Relaxed point defects in Sc4PbHf2O12 (P1)

Each is one defect in a periodic cell, named by the atoms that it adds and removes. Nearby atoms may have rearranged, and its site needn't be the most stable one. Unless it was free, the lattice is the bulk crystal's, which may come from another functional.

One O vacancy (Hf12O71Pb6Sc24), relaxed in r2SCAN:
113
Lattice="-6.1231 -7.3873 5.9015 -18.419 -7.4037 5.8302 3.0091 3.727 -17.8022" pbc="T T T"
O -1.976 0.722 -15.224
O 0.19 2.195 -15.189
O -4.182 -0.441 -14.316
O -0.836 0.284 -12.788
Sc -5.175 -0.994 -12.566
O -11.185 -3.024 -12.259
O -5.062 -3.036 -12.261
O -8.834 -1.578 -12.131
O -2.764 -1.551 -12.085
Sc -9.149 -3.651 -11.919
Sc -3.108 -3.643 -11.869
O -13.465 -4.015 -11.263
O -7.262 -4.068 -11.219
Hf -2.002 0.083 -10.95
O -6.319 -1.216 -10.683
Hf -11.937 -3.083 -10.292
O -3.942 -3.705 -9.982
O -9.957 -3.551 -10.004
Hf -5.871 -3.12 -10.006
Sc -16.267 -5.906 -9.545
Sc -10.137 -5.898 -9.512
O -14.157 -6.756 -9.35
O -0.774 1.026 -9.352
O -12.138 -5 -9.329
O -2.922 -0.429 -9.255
O -16.435 -7.905 -8.475
O -7.298 -3.178 -8.378
O -5.062 -1.814 -8.427
Pb -2.822 -2.576 -8.289
Pb -9.294 -2.52 -8.227
O -15.486 -5.134 -7.814
O -9.407 -4.944 -7.819
Sc -13.464 -5.423 -7.661
Sc -7.33 -5.237 -7.677
O -13.054 -7.179 -6.871
O -1.615 -0.874 -6.761
Sc -17.505 -8.296 -6.738
Sc -6.13 -2.221 -6.68
O -12.268 -4.239 -6.434
O -6.043 -4.293 -6.256
O -9.95 -2.764 -6.203
O -3.683 -2.807 -6.131
Sc -10.277 -4.879 -5.964
O -16.53 -6.935 -5.522
O -10.367 -6.91 -5.484
O -14.394 -5.37 -5.352
O -8.307 -5.255 -5.343
Hf -2.911 -1.219 -5.095
Hf -14.197 -7.413 -5.039
O -18.642 -8.577 -4.869
O -7.324 -2.414 -4.787
O -11.08 -4.658 -4.072
Hf -13.093 -4.363 -4.123
Hf -6.887 -4.31 -4.14
O -4.857 -4.723 -3.949
Sc -17.308 -7.204 -3.607
Sc -11.104 -7.283 -3.512
O -15.261 -8.057 -3.434
O -13.062 -6.445 -3.401
O -3.898 -1.755 -3.379
O -1.746 -0.218 -3.404
O -17.617 -9.319 -2.587
O -8.31 -4.401 -2.488
O -6.178 -2.931 -2.473
Pb -10.28 -3.728 -2.303
Pb -4.116 -3.607 -2.274
O -16.567 -6.39 -1.894
O -10.414 -6.194 -1.902
Sc -8.323 -6.498 -1.767
Sc -14.499 -6.53 -1.744
O -14.082 -8.384 -0.977
O -2.802 -2.187 -0.916
Sc -7.259 -3.403 -0.724
Sc -18.346 -9.527 -0.637
O -13.212 -5.506 -0.367
O -7.071 -5.445 -0.329
O -10.782 -4.068 -0.257
O -4.643 -4.054 -0.25
Sc -22.465 -12.242 -0.075
Sc -11.214 -6.112 -0.027
Sc -5.083 -6.073 0.019
O -11.35 -8.154 0.397
O -17.445 -8.136 0.505
O -15.404 -6.535 0.546
O -9.269 -6.538 0.578
Hf -15.199 -8.581 0.843
Hf -3.958 -2.441 0.926
O -19.582 -9.843 1.127
O -8.343 -3.593 1.209
Hf -14.043 -5.562 1.76
Hf -7.902 -5.538 1.774
O -12.03 -6.006 1.905
O -5.879 -5.899 1.951
Sc -12.104 -8.394 2.33
Sc -18.272 -8.453 2.392
O -16.165 -9.222 2.532
O -14.052 -7.626 2.473
O -20.612 -11.841 3.395
O -18.458 -10.373 3.438
O -9.309 -5.652 3.418
Pb -11.274 -4.976 3.633
Pb -5.138 -4.895 3.685
O -17.521 -7.504 4.016
O -11.351 -7.477 4.028
Sc -15.474 -7.751 4.086
Sc -9.279 -7.723 4.103
O -15.081 -9.549 4.996
Sc -19.517 -10.842 5.163
O -18.44 -9.47 6.302
O -12.338 -9.421 6.337
Hf -16.264 -9.815 6.772
O -20.608 -11.04 7.037
O -21.605 -13.047 9.307
